Relaxed structures from a DFT study of interstitial H at the coherent twin boundary on (111) in GaAs (F-43m); a rotation twin

They can include metastable forms, forms that only their symmetry keeps from distorting, and reference structures, such as a clean host or a free molecule. Many lattices were held, and may come from another functional. Learned potentials proposed many of the starting structures, and made any amorphous part.

A periodic cell with the fault and a point defect at one site (120 As, 120 Ga and 1 H atoms, charge +1), relaxed in r2SCAN:
241
Lattice="12.0318 -6.9465 0 0 13.8931 0 0 0 32.7749" pbc="T T T"
H 0.028 0.037 1.301
As 6.018 -3.474 2.445
As 10.021 -3.47 2.444
As 4.02 0.005 2.443
As 8.023 0 2.443
As 2.014 3.477 2.444
As 6.016 3.472 2.445
As 10.028 3.463 2.442
As 0.001 6.948 2.445
As 4.012 6.946 2.443
As 8.013 6.952 2.442
As 2.007 10.41 2.443
As 0.003 0.003 2.837
Ga 8.019 -4.628 3.279
Ga 2.098 -1.209 3.341
Ga 6.026 -1.161 3.271
Ga 10.027 -1.149 3.272
Ga 4.016 2.318 3.279
Ga 8.016 2.31 3.271
Ga 0.002 2.42 3.346
Ga 9.938 5.738 3.334
Ga 2.008 5.797 3.272
Ga 6.009 5.785 3.271
Ga 0.002 9.257 3.278
Ga 4.019 9.257 3.271
As 8.02 -4.629 5.726
As 6.019 -1.158 5.722
As 10.028 -1.155 5.723
As 4.015 2.318 5.726
As 8.022 2.316 5.722
As 2.007 5.791 5.723
As 6.016 5.789 5.722
As 0.002 9.259 5.726
As 4.014 9.262 5.722
As 2.025 -1.168 5.774
As 0.002 2.338 5.778
As 10.012 5.78 5.77
Ga 10.018 -5.782 6.566
Ga 4.035 -2.327 6.578
Ga 8.025 -2.311 6.553
Ga 2.018 1.165 6.567
Ga 6.021 1.156 6.552
Ga 10.025 1.158 6.552
Ga 4.012 4.635 6.553
Ga 8.004 4.621 6.576
Ga 0.002 4.658 6.579
Ga 2.011 8.105 6.552
Ga 6.016 8.102 6.552
Ga 0.002 11.566 6.566
As 10.026 -5.788 9.025
As 4.019 -2.319 9.033
As 8.024 -2.315 9.016
As 2.008 1.159 9.026
As 6.017 1.157 9.016
As 10.026 1.16 9.016
As 0.001 4.641 9.034
As 4.01 4.632 9.016
As 8.015 4.627 9.032
As 2.008 8.106 9.016
As 6.017 8.103 9.016
As 0.001 11.577 9.025
Ga 8.019 -4.629 9.84
Ga 2.009 -1.159 9.842
Ga 6.022 -1.157 9.844
Ga 10.023 -1.153 9.844
Ga 0 2.319 9.842
Ga 4.014 2.317 9.841
Ga 8.02 2.311 9.843
Ga 2.01 5.794 9.844
Ga 6.011 5.79 9.843
Ga 10.024 5.787 9.842
Ga 0.001 9.259 9.84
Ga 4.013 9.257 9.844
As 8.021 -4.63 12.289
As 2.006 -1.157 12.29
As 6.019 -1.156 12.292
As 10.025 -1.155 12.292
As 0.001 2.317 12.29
As 4.013 2.317 12.289
As 8.022 2.314 12.291
As 2.008 5.791 12.292
As 6.015 5.79 12.291
As 10.027 5.789 12.289
As 0.001 9.261 12.289
As 4.012 9.261 12.291
Ga 6.016 -3.473 13.106
Ga 10.026 -3.472 13.104
Ga 0 0 13.105
Ga 4.012 0.001 13.104
Ga 8.021 0.001 13.11
Ga 2.006 3.474 13.104
Ga 6.017 3.474 13.106
Ga 10.027 3.473 13.104
Ga 0 6.947 13.106
Ga 4.011 6.947 13.11
Ga 8.021 6.947 13.104
Ga 2.006 10.419 13.104
As 6.016 -3.473 15.557
As 10.027 -3.473 15.556
As 0 0 15.557
As 4.011 0.001 15.556
As 8.021 0 15.56
As 2.006 3.474 15.556
As 6.016 3.474 15.557
As 10.027 3.474 15.556
As 0 6.947 15.557
As 4.011 6.947 15.56
As 8.022 6.947 15.556
As 2.005 10.42 15.556
Ga 10.026 -5.788 16.371
Ga 4.01 -2.315 16.371
Ga 8.021 -2.316 16.372
Ga 2.005 1.158 16.371
Ga 6.015 1.158 16.372
Ga 10.027 1.158 16.372
Ga 0 4.631 16.371
Ga 4.01 4.63 16.372
Ga 8.021 4.631 16.371
Ga 2.005 8.105 16.371
Ga 6.016 8.105 16.371
Ga 0 11.578 16.371
As 10.026 -5.789 18.825
As 4.01 -2.315 18.825
As 8.021 -2.316 18.825
As 2.005 1.158 18.825
As 6.015 1.158 18.825
As 10.026 1.158 18.825
As -0.001 4.631 18.825
As 4.01 4.63 18.825
As 8.021 4.631 18.825
As 2.004 8.105 18.825
As 6.016 8.105 18.825
As -0.001 11.577 18.825
Ga 8.02 -4.631 19.638
Ga 2.004 -1.158 19.637
Ga 6.015 -1.158 19.636
Ga 10.025 -1.158 19.636
Ga -0.001 2.315 19.637
Ga 4.01 2.315 19.638
Ga 8.02 2.315 19.636
Ga 2.005 5.789 19.636
Ga 6.015 5.789 19.636
Ga 10.026 5.789 19.637
Ga -0.001 9.262 19.638
Ga 4.01 9.262 19.636
As 8.02 -4.631 22.092
As 2.005 -1.158 22.092
As 6.016 -1.157 22.09
As 10.025 -1.158 22.09
As -0.001 2.316 22.092
As 4.01 2.316 22.093
As 8.021 2.315 22.09
As 2.005 5.789 22.09
As 6.014 5.789 22.09
As 10.025 5.788 22.092
As -0.001 9.261 22.092
As 4.009 9.261 22.09
Ga 6.012 -3.472 22.906
Ga 10.025 -3.473 22.907
Ga -0.001 0 22.908
Ga 4.01 -0.001 22.908
Ga 8.02 0 22.91
Ga 2.004 3.474 22.908
Ga 6.017 3.474 22.906
Ga 10.025 3.472 22.908
Ga -0.001 6.943 22.906
Ga 4.009 6.946 22.91
Ga 8.019 6.946 22.908
Ga 2.005 10.419 22.907
As 6.01 -3.47 25.377
As 10.025 -3.471 25.379
As 0 0 25.38
As 4.013 0 25.379
As 8.021 0 25.382
As 2.007 3.475 25.379
As 6.022 3.476 25.377
As 10.026 3.47 25.379
As 0 6.939 25.377
As 4.01 6.946 25.382
As 8.018 6.947 25.379
As 2.006 10.417 25.379
Ga 8.015 -4.627 26.181
Ga 2.008 -1.159 26.186
Ga 6.017 -1.157 26.197
Ga 10.026 -1.157 26.197
Ga 0 2.318 26.186
Ga 4.017 2.319 26.181
Ga 8.022 2.314 26.197
Ga 2.007 5.789 26.197
Ga 6.015 5.789 26.197
Ga 10.025 5.787 26.186
Ga 0 9.255 26.181
Ga 4.011 9.261 26.197
As 8.001 -4.62 28.637
As 2.011 -1.162 28.646
As 0 2.321 28.646
As 4.031 2.327 28.637
As 10.022 5.785 28.646
As 0 9.238 28.637
As 6.018 -1.158 28.657
As 10.025 -1.157 28.657
As 8.021 2.313 28.657
As 2.007 5.789 28.657
As 6.014 5.789 28.657
As 4.011 9.259 28.657
Ga 10.005 -5.777 29.414
Ga 2.028 1.17 29.414
Ga 0 11.551 29.414
Ga 4.017 -2.319 29.465
Ga 8.023 -2.313 29.476
Ga 6.019 1.154 29.476
Ga 10.023 1.156 29.475
Ga 0.001 4.637 29.465
Ga 4.01 4.634 29.476
Ga 8.016 4.627 29.465
Ga 2.01 8.103 29.476
Ga 6.014 8.101 29.476
As 9.968 -5.756 31.888
As 4.027 -2.325 31.926
As 8.024 -2.317 31.938
As 2.062 1.189 31.887
As 6.015 1.155 31.937
As 10.025 1.158 31.937
As 0.001 4.648 31.926
As 4.008 4.629 31.938
As 8.006 4.621 31.926
As 2.007 8.106 31.937
As 6.017 8.101 31.937
As 0 11.507 31.889
Ga 12.03 6.943 32.211
Ga 6.028 -3.481 32.767
Ga 10.043 -3.445 32.762
Ga 4.029 -0.028 32.761
Ga 8.022 -0.001 32.763
Ga 1.991 3.5 32.762
Ga 6.005 3.466 32.767
Ga 9.994 3.47 32.761
Ga 4.011 6.945 32.763
Ga 8.003 6.919 32.761
Ga 0.001 6.959 32.766
Ga 2.04 10.417 32.761

A periodic cell with the fault and a point defect at one site (120 As, 120 Ga and 1 H atoms, charge +1), relaxed in r2SCAN:
241
Lattice="12.0318 -6.9465 0 0 13.8931 0 0 0 32.7749" pbc="T T T"
H 2.218 1.931 1.899
As 9.999 -3.472 2.436
As 8.027 -0.006 2.44
As 12.007 -0.006 2.42
As 1.988 3.357 2.396
As 6.048 3.483 2.431
As 10.029 3.46 2.436
As 8.032 6.938 2.44
As 12.019 6.936 2.447
As 4.065 6.963 2.416
As 2.008 10.43 2.439
As 6.025 10.41 2.435
As 4.042 -0.011 2.457
Ga 11.946 -4.658 3.302
Ga 6.038 -1.181 3.273
Ga 10.01 -1.174 3.286
Ga 2.011 -1.145 3.275
Ga 4.132 2.287 3.341
Ga 8.037 2.301 3.274
Ga 6.048 5.78 3.287
Ga 10.028 5.767 3.27
Ga 8.013 9.246 3.273
Ga 0.007 9.279 3.271
Ga 4.015 9.292 3.272
Ga 2.032 6.12 3.384
As 12.022 -4.643 5.74
As 6.019 -1.169 5.723
As 10.017 -1.159 5.729
As 8.023 2.31 5.723
As 6.03 5.789 5.729
As 10.028 5.779 5.721
As -0.001 9.256 5.721
As 4.014 9.258 5.722
As 8.021 9.255 5.723
As 2.006 12.727 5.723
As 4.015 2.305 5.765
As 2.008 5.765 5.764
Ga 4.012 -2.318 6.555
Ga 8.017 -2.327 6.559
Ga 12 -2.331 6.56
Ga 1.997 1.14 6.56
Ga 6.034 1.14 6.566
Ga 10.026 1.156 6.557
Ga 4.046 4.624 6.566
Ga 8.031 4.621 6.558
Ga 2.007 8.122 6.563
Ga 6.019 8.105 6.557
Ga 10.015 8.089 6.561
Ga 0.001 11.574 6.554
As 8.021 -2.324 9.02
As 12.03 -2.322 9.019
As 6.018 1.148 9.025
As 2.003 1.151 9.02
As 10.025 1.152 9.018
As 4.012 4.626 9.024
As 8.021 4.624 9.019
As 2.004 8.098 9.022
As 6.015 8.099 9.018
As 10.022 8.095 9.022
As -0.001 11.572 9.016
As 4.01 11.572 9.017
Ga 12.027 -4.639 9.841
Ga 6.015 -1.168 9.844
Ga 10.023 -1.163 9.841
Ga 4.01 2.307 9.841
Ga 8.021 2.31 9.844
Ga 12.027 2.312 9.841
Ga 2.003 5.782 9.842
Ga 6.018 5.785 9.843
Ga 10.025 5.78 9.843
Ga 4.012 9.258 9.841
Ga 8.019 9.255 9.844
Ga 2.003 12.728 9.841
As 12.029 -4.635 12.289
As 6.014 -1.163 12.291
As 10.025 -1.162 12.289
As 4.009 2.311 12.289
As 8.02 2.311 12.291
As 2.003 5.784 12.289
As 6.015 5.785 12.29
As 10.025 5.784 12.29
As -0.001 9.258 12.289
As 4.008 9.258 12.289
As 8.019 9.257 12.291
As 2.003 12.731 12.289
Ga 10.024 -3.477 13.107
Ga 4.009 -0.005 13.106
Ga 8.019 -0.005 13.108
Ga 12.03 -0.004 13.107
Ga 2.003 3.468 13.106
Ga 6.014 3.469 13.108
Ga 10.025 3.469 13.109
Ga 4.009 6.942 13.106
Ga 8.02 6.942 13.108
Ga 12.03 6.942 13.108
Ga 2.003 10.416 13.107
Ga 6.014 10.415 13.109
As 10.025 -3.476 15.559
As 4.009 -0.003 15.558
As 8.02 -0.003 15.559
As 2.004 3.471 15.558
As 6.015 3.471 15.559
As 10.026 3.47 15.56
As -0.001 6.944 15.558
As 4.009 6.944 15.558
As 8.02 6.944 15.559
As 2.004 10.417 15.558
As 6.014 10.417 15.56
As -0.001 13.891 15.559
Ga 8.02 -2.318 16.376
Ga 2.004 1.155 16.375
Ga 6.015 1.155 16.375
Ga 10.025 1.155 16.375
Ga -0.001 4.629 16.375
Ga 4.009 4.628 16.375
Ga 8.02 4.628 16.376
Ga 2.004 8.102 16.375
Ga 6.014 8.101 16.375
Ga 10.025 8.102 16.376
Ga -0.001 11.575 16.375
Ga 4.009 11.575 16.375
As 10.027 -5.79 18.829
As 4.011 -2.317 18.828
As 8.022 -2.317 18.829
As 2.006 1.157 18.829
As 6.016 1.157 18.829
As 10.027 1.156 18.829
As 0 4.63 18.829
As 4.011 4.63 18.829
As 8.021 4.63 18.829
As 2.006 8.103 18.828
As 6.016 8.103 18.829
As 0 11.577 18.829
Ga 2.005 -1.159 19.643
Ga 6.016 -1.159 19.643
Ga 10.027 -1.159 19.644
Ga 0 2.314 19.644
Ga 4.011 2.315 19.644
Ga 8.021 2.314 19.643
Ga 2.005 5.788 19.644
Ga 6.016 5.787 19.644
Ga 10.027 5.788 19.643
Ga 0 9.261 19.643
Ga 4.011 9.261 19.643
Ga 8.021 9.261 19.643
As 8.023 -4.63 22.097
As 2.007 -1.157 22.098
As 6.017 -1.157 22.097
As 10.028 -1.157 22.098
As 0.002 2.316 22.098
As 4.013 2.316 22.098
As 8.023 2.317 22.097
As 2.007 5.79 22.098
As 6.018 5.789 22.098
As 10.028 5.789 22.097
As 0.001 9.263 22.097
As 4.013 9.263 22.097
Ga 6.017 -3.473 22.917
Ga 10.028 -3.473 22.916
Ga 0.001 0 22.916
Ga 4.012 0 22.916
Ga 8.022 0.001 22.916
Ga 2.007 3.474 22.917
Ga 6.018 3.474 22.916
Ga 10.028 3.474 22.917
Ga 0.001 6.948 22.916
Ga 4.012 6.948 22.917
Ga 8.023 6.947 22.917
Ga 2.007 10.419 22.915
As 6.019 -3.47 25.388
As 10.028 -3.471 25.386
As 0.003 0.002 25.387
As 4.013 0.002 25.387
As 8.021 0.004 25.386
As 2.008 3.476 25.388
As 6.02 3.476 25.387
As 10.029 3.476 25.388
As 8.026 6.95 25.387
As 0.002 6.95 25.387
As 4.014 6.95 25.388
As 2.008 10.42 25.386
Ga 8.024 -4.628 26.202
Ga 2.008 -1.158 26.197
Ga 6.018 -1.155 26.203
Ga 10.027 -1.153 26.196
Ga 0.002 2.318 26.199
Ga 4.015 2.318 26.199
Ga 8.025 2.319 26.203
Ga 2.008 5.793 26.198
Ga 6.021 5.792 26.199
Ga 10.03 5.792 26.203
Ga 0.003 9.265 26.202
Ga 4.015 9.266 26.203
As 8.024 -4.627 28.66
As 6.017 -1.154 28.661
As 10.021 -1.151 28.653
As 0.001 2.316 28.656
As 4.014 2.317 28.657
As 8.024 2.319 28.661
As 2.007 5.795 28.657
As 6.023 5.794 28.657
As 10.029 5.793 28.661
As 0.001 9.268 28.661
As 4.015 9.269 28.662
As 2.007 12.732 28.653
Ga 12.027 -2.309 29.449
Ga 10.028 -5.785 29.473
Ga 4.013 -2.308 29.478
Ga 8.021 -2.312 29.473
Ga 2.008 1.152 29.455
Ga 6.02 1.162 29.472
Ga 10.03 1.161 29.472
Ga 4.016 4.636 29.456
Ga 8.025 4.634 29.473
Ga 2.008 8.112 29.464
Ga 6.019 8.108 29.471
Ga 0.002 11.584 29.476
As 10.025 -5.787 31.934
As 4.009 -2.299 31.941
As 8.018 -2.311 31.934
As 12 -2.296 31.911
As 2.005 1.168 31.912
As 6.022 1.159 31.934
As 10.026 1.166 31.935
As 4.029 4.645 31.921
As 8.025 4.636 31.935
As 2.008 8.123 31.927
As 6.022 8.113 31.934
As 0.002 11.59 31.938
Ga 1.99 3.515 32.644
Ga 6.025 3.47 32.743
Ga 0.008 6.961 32.723
Ga 4.009 6.961 32.721
Ga 6.013 -3.465 32.751
Ga 10.013 -3.477 32.75
Ga 0 0.014 32.757
Ga 4.016 0.019 32.761
Ga 8.027 0.001 32.756
Ga 10.031 3.481 32.751
Ga 8.022 6.948 32.756
Ga 2.007 10.437 32.755

A periodic cell with the fault and a point defect at one site (120 As, 120 Ga and 1 H atoms, charge +1), relaxed in r2SCAN:
241
Lattice="12.0318 -6.9465 0 0 13.8931 0 0 0 32.7749" pbc="T T T"
As 6.021 -3.468 2.434
As 10.036 -3.469 2.428
As 0.013 -0.002 2.428
As 4.02 0 2.433
As 8.028 -0.001 2.432
As 1.997 3.464 2.423
As 6.025 3.464 2.432
As 10.037 3.467 2.436
As 0.008 6.947 2.433
As 4.009 6.952 2.432
As 8.064 6.966 2.4
As 2.012 10.419 2.433
Ga 6.049 5.804 3.134
Ga 8.03 -4.616 3.243
Ga 2.015 -1.159 3.247
Ga 10.033 -1.157 3.247
Ga 4.002 2.321 3.226
Ga 2.009 5.771 3.225
Ga 10.048 5.782 3.243
Ga 4.018 9.27 3.25
Ga 12.027 -4.639 3.254
Ga 6.025 -1.154 3.256
Ga 8.035 2.311 3.25
Ga 0.013 9.26 3.256
As 6.339 5.972 5.584
As 8.058 -4.592 5.702
As 6.015 -1.156 5.714
As 10.011 -1.143 5.704
As 3.994 2.234 5.696
As -0.001 2.31 5.712
As 8.022 2.302 5.709
As 1.932 5.807 5.696
As 10.081 5.792 5.703
As 0.006 9.252 5.714
As 4.004 9.262 5.709
As 2.015 12.706 5.705
H 5.082 5.249 6.098
Ga 0.026 11.56 6.55
Ga 10.034 -5.79 6.551
Ga 4.019 -2.317 6.552
Ga 8.024 -2.291 6.55
Ga 11.973 -2.326 6.551
Ga 1.971 1.104 6.552
Ga 6.03 1.146 6.576
Ga 10.034 1.158 6.552
Ga 8.14 4.59 6.563
Ga 2.007 8.115 6.576
Ga 6.045 8.222 6.563
Ga 3.564 4.369 6.724
As 8.01 -2.322 9.014
As 12.009 -2.327 9.017
As 1.988 1.137 9.018
As 6.009 1.148 9.032
As 10.02 1.148 9.016
As 8.024 4.616 9.014
As 12.024 4.618 9.014
As 1.998 8.097 9.032
As 6.007 8.109 9.014
As 10.018 8.095 9.014
As 4.002 11.571 9.016
As 3.969 4.603 9.092
Ga 12.019 -4.642 9.845
Ga 6.006 -1.173 9.847
Ga 10.008 -1.165 9.847
Ga 8.019 2.3 9.849
Ga 12.018 2.308 9.848
Ga 6.027 5.791 9.813
Ga 10.027 5.784 9.844
Ga 3.999 9.261 9.85
Ga 8.021 9.258 9.844
Ga 1.993 12.716 9.847
Ga 3.992 2.265 9.874
Ga 1.956 5.791 9.874
As 12.02 -4.641 12.292
As 6.006 -1.167 12.294
As 10.014 -1.167 12.294
As 3.996 2.297 12.313
As 8.014 2.307 12.294
As 12.021 2.307 12.295
As 1.985 5.781 12.312
As 5.999 5.776 12.268
As 10.017 5.78 12.29
As 4.003 9.256 12.295
As 8.011 9.253 12.29
As 1.994 12.724 12.294
Ga 10.015 -3.482 13.113
Ga 3.999 -0.021 13.123
Ga 8.01 -0.01 13.115
Ga 12.011 -0.005 13.123
Ga 1.988 3.46 13.12
Ga 6.007 3.463 13.107
Ga 10.018 3.466 13.114
Ga 4 6.939 13.107
Ga 8.007 6.936 13.101
Ga 12.021 6.937 13.112
Ga 1.994 10.41 13.115
Ga 6.009 10.412 13.114
As 10.015 -3.483 15.562
As 4 -0.012 15.57
As 8.01 -0.008 15.564
As 12.018 -0.009 15.569
As 1.993 3.463 15.568
As 6.006 3.467 15.558
As 10.016 3.465 15.564
As 4.003 6.936 15.558
As 8.008 6.936 15.554
As 12.021 6.936 15.562
As 1.996 10.41 15.564
As 6.006 10.41 15.563
Ga 8.011 -2.324 16.381
Ga 12.019 -2.325 16.384
Ga 1.993 1.146 16.383
Ga 10.014 1.15 16.385
Ga 6.005 1.151 16.38
Ga 4 4.621 16.38
Ga 8.01 4.622 16.379
Ga 12.022 4.622 16.382
Ga 1.996 8.093 16.379
Ga 6.006 8.095 16.38
Ga 10.014 8.093 16.377
Ga 4.001 11.565 16.385
As 8.013 -2.323 18.833
As 12.023 -2.324 18.835
As 1.996 1.15 18.834
As 6.007 1.151 18.831
As 10.017 1.151 18.835
As 4.002 4.624 18.832
As 8.012 4.623 18.831
As 12.023 4.623 18.833
As 1.998 8.097 18.831
As 6.007 8.096 18.832
As 10.016 8.095 18.829
As 4.002 11.569 18.835
Ga 12.021 -4.64 19.648
Ga 6.008 -1.165 19.648
Ga 4.002 2.308 19.648
Ga 8.011 2.309 19.65
Ga 12.024 2.307 19.648
Ga 1.997 5.782 19.649
Ga 6.007 5.781 19.649
Ga 10.017 5.781 19.648
Ga 4.003 9.254 19.65
Ga 8.012 9.254 19.648
Ga 1.996 12.728 19.65
Ga 10.018 -1.165 19.65
As 12.025 -4.637 22.1
As 6.01 -1.164 22.1
As 10.02 -1.163 22.102
As 4.005 2.31 22.1
As 8.014 2.31 22.102
As 12.026 2.31 22.1
As 1.999 5.784 22.101
As 6.01 5.783 22.102
As 10.02 5.783 22.101
As 4.005 9.256 22.102
As 8.015 9.256 22.101
As 1.999 12.73 22.102
Ga 10.02 -3.479 22.921
Ga 4.005 -0.006 22.921
Ga 8.015 -0.006 22.922
Ga 12.026 -0.005 22.922
Ga 2 3.468 22.919
Ga 6.01 3.468 22.923
Ga 10.02 3.468 22.921
Ga 4.005 6.941 22.922
Ga 8.015 6.94 22.922
Ga 12.026 6.941 22.921
Ga 1.999 10.414 22.921
Ga 6.01 10.414 22.921
As 10.024 -3.477 25.39
As 4.009 -0.003 25.39
As 8.019 -0.003 25.39
As 12.03 -0.003 25.391
As 2.005 3.471 25.387
As 6.014 3.471 25.391
As 10.025 3.47 25.39
As 4.009 6.943 25.391
As 8.019 6.943 25.391
As 12.03 6.943 25.39
As 2.003 10.416 25.39
As 6.014 10.417 25.39
Ga 6.015 -1.161 26.206
Ga 10.025 -1.161 26.205
Ga 0.001 2.313 26.202
Ga 4.01 2.313 26.204
Ga 8.02 2.313 26.206
Ga 12.03 2.313 26.206
Ga 2.004 5.786 26.205
Ga 6.015 5.786 26.207
Ga 10.026 5.785 26.206
Ga 4.01 9.26 26.205
Ga 8.02 9.259 26.205
Ga 2.004 12.732 26.205
As 8.023 -4.633 28.661
As 6.017 -1.16 28.662
As 10.027 -1.16 28.661
As 0.005 2.315 28.656
As 4.013 2.313 28.66
As 8.024 2.313 28.662
As 2.008 5.788 28.661
As 6.018 5.787 28.663
As 10.028 5.786 28.661
As 0.001 9.26 28.662
As 4.012 9.261 28.661
As 2.007 12.732 28.661
Ga 10.033 -5.788 29.463
Ga 4.013 -2.317 29.474
Ga 8.023 -2.318 29.474
Ga 2.008 1.155 29.47
Ga 6.019 1.156 29.471
Ga 10.029 1.155 29.474
Ga 0.002 4.631 29.47
Ga 4.013 4.629 29.471
Ga 8.024 4.628 29.474
Ga 2.007 8.103 29.472
Ga 6.017 8.104 29.473
Ga 0.003 11.576 29.474
As 10.043 -5.783 31.92
As 4.015 -2.316 31.934
As 8.025 -2.316 31.934
As 2.012 1.155 31.929
As 6.022 1.155 31.931
As 10.031 1.156 31.934
As 0.004 4.632 31.929
As 4.015 4.629 31.933
As 8.028 4.628 31.934
As 2.009 8.105 31.932
As 6.021 8.105 31.933
As 0.005 11.576 31.934
Ga 6.021 -3.472 32.747
Ga 10.033 -3.472 32.742
Ga 0.008 -0.001 32.742
Ga 4.017 0 32.746
Ga 8.027 -0.001 32.747
Ga 2.008 3.471 32.734
Ga 6.02 3.47 32.74
Ga 10.034 3.47 32.748
Ga 0.006 6.946 32.745
Ga 4.013 6.946 32.74
Ga 8.041 6.953 32.718
Ga 2.011 10.419 32.747
